Relaxed surfaces of Ca3GeO (Pnma)

Miller indices refer to the conventional cell with roughly a = 6.7 Å, b = 9.5 Å, c = 6.7 Å. A slab's termination, or an adsorbate's site, needn't be the most stable one. Unless it was free, the lattice is the bulk crystal's, which may come from another functional.

A (010) slab (24 Ca, 8 Ge and 8 O atoms), relaxed in r2SCAN with the first 20 atoms held:
40
Lattice="6.6486 0 0 0 6.6692 0 0 0 31.6766" pbc="T T F"
Ca 1.76 1.569 12.217
Ca 5.084 1.765 12.217
O 0 0 12.4
O 3.324 3.335 12.4
Ca 1.565 4.904 12.584
Ca 4.889 5.1 12.584
Ca 0.013 0.256 14.754
Ca 3.338 3.079 14.754
Ge 6.605 3.342 14.754
Ge 3.28 6.662 14.754
Ca 1.565 4.904 16.923
Ca 4.889 5.1 16.923
O 0 0 17.107
O 3.324 3.335 17.107
Ca 1.76 1.569 17.291
Ca 5.084 1.765 17.291
Ge 3.368 0.007 19.46
Ge 0.044 3.327 19.46
Ca 3.311 3.591 19.46
Ca 6.635 6.413 19.46
Ca 1.666 4.997 7.508
Ca 4.99 5.007 7.508
Ca 1.677 1.661 7.829
Ca 5.001 1.674 7.829
O 3.335 3.362 7.776
O 0.011 6.642 7.776
Ge 3.35 0.018 9.994
Ge 0.026 3.317 9.994
Ca 3.322 3.573 10.043
Ca 6.647 6.43 10.043
Ca 1.677 1.662 21.719
Ca 5.001 1.672 21.719
O 3.336 3.347 21.815
O 0.011 6.656 21.815
Ca 1.672 5.002 21.947
Ca 4.996 5.002 21.947
Ge 3.336 0.035 23.86
Ge 0.012 3.299 23.86
Ca 0.01 0.12 24.287
Ca 3.334 3.214 24.287
